Relaxed crystal structures

Sr3Zn2Sb4 (C2/m), relaxed in r2SCAN+rVV10:
{"group": "C2/m", "cell": {"a": 17.047, "b": 4.591, "c": 7.381, "beta": 112.67}, "sites": [["Sr", "2a", 0, 0, 0], ["Sr", "4i", 0.1418, 0, 0.5921], ["Zn", "4i", 0.3292, 0, 0.0298], ["Sb", "4i", 0.2071, 0, 0.1939], ["Sb", "4i", 0.4944, 0, 0.3046]]}

Li2Mg3Si2 (R3m), relaxed in r2SCAN+rVV10:
{"group": "R3m", "cell": {"a": 4.475, "c": 22.027}, "sites": [["Li", "3a", 0, 0, 0], ["Li", "3a", 0, 0, 0.3774], ["Mg", "3a", 0, 0, 0.1202], ["Mg", "3a", 0, 0, 0.6168], ["Mg", "3a", 0, 0, 0.8629], ["Si", "3a", 0, 0, 0.2458], ["Si", "3a", 0, 0, 0.74]]}

Li2Mg3Si2 (R-3m), relaxed in r2SCAN+rVV10:
{"group": "R-3m", "cell": {"a": 4.422, "c": 21.92}, "sites": [["Mg", "3a", 0, 0, 0], ["Mg", "6c", 0, 0, 0.1303], ["Li", "6c", 0, 0, 0.3861], ["Si", "6c", 0, 0, 0.2562]]}

ScInTe2 (R-3m), relaxed in r2SCAN+rVV10:
{"group": "R-3m", "cell": {"a": 4.198, "c": 23.67}, "sites": [["Sc", "3a", 0, 0, 0], ["In", "3b", 0, 0, 0.5], ["Te", "6c", 0, 0, 0.2627]]}

PbY2Te4 (P2/m), relaxed in r2SCAN+rVV10:
{"group": "P2/m", "cell": {"a": 7.536, "b": 4.396, "c": 7.838, "beta": 107.86}, "sites": [["Pb", "1a", 0, 0, 0], ["Y", "1f", 0, 0.5, 0.5], ["Y", "1g", 0.5, 0, 0.5], ["Te", "2m", 0.2465, 0, 0.734], ["Te", "2n", 0.2622, 0.5, 0.2593]]}

PbY2Te4 (C2/m), relaxed in r2SCAN+rVV10:
{"group": "C2/m", "cell": {"a": 15.105, "b": 4.404, "c": 7.553, "beta": 99.41}, "sites": [["Pb", "2a", 0, 0, 0], ["Y", "4i", 0.2537, 0, 0.7442], ["Te", "4i", 0.8695, 0, 0.6197], ["Te", "4i", 0.6326, 0, 0.8754]]}

ZrPdSn (F-43m), relaxed in r2SCAN+rVV10:
{"group": "F-43m", "cell": {"a": 6.336}, "sites": [["Zr", "4a", 0, 0, 0], ["Pd", "4c", 0.25, 0.25, 0.25], ["Sn", "4b", 0.5, 0.5, 0.5]]}

TaRhSn (F-43m), relaxed in r2SCAN+rVV10:
{"group": "F-43m", "cell": {"a": 6.137}, "sites": [["Ta", "4a", 0, 0, 0], ["Rh", "4c", 0.25, 0.25, 0.25], ["Sn", "4b", 0.5, 0.5, 0.5]]}

ZrNiSn (F-43m), relaxed in r2SCAN+rVV10:
{"group": "F-43m", "cell": {"a": 6.094}, "sites": [["Zr", "4a", 0, 0, 0], ["Ni", "4c", 0.25, 0.25, 0.25], ["Sn", "4b", 0.5, 0.5, 0.5]]}

ZrNiSn (F-43m), relaxed in r2SCANh:
{"group": "F-43m", "cell": {"a": 6.098}, "sites": [["Zr", "4a", 0, 0, 0], ["Ni", "4c", 0.25, 0.25, 0.25], ["Sn", "4b", 0.5, 0.5, 0.5]]}

CaY2Te4 (C2/m), relaxed in r2SCAN+rVV10:
{"group": "C2/m", "cell": {"a": 14.783, "b": 4.384, "c": 7.551, "beta": 100.1}, "sites": [["Ca", "2a", 0, 0, 0], ["Y", "4i", 0.2504, 0, 0.7432], ["Te", "4i", 0.8709, 0, 0.6253], ["Te", "4i", 0.6283, 0, 0.8755]]}
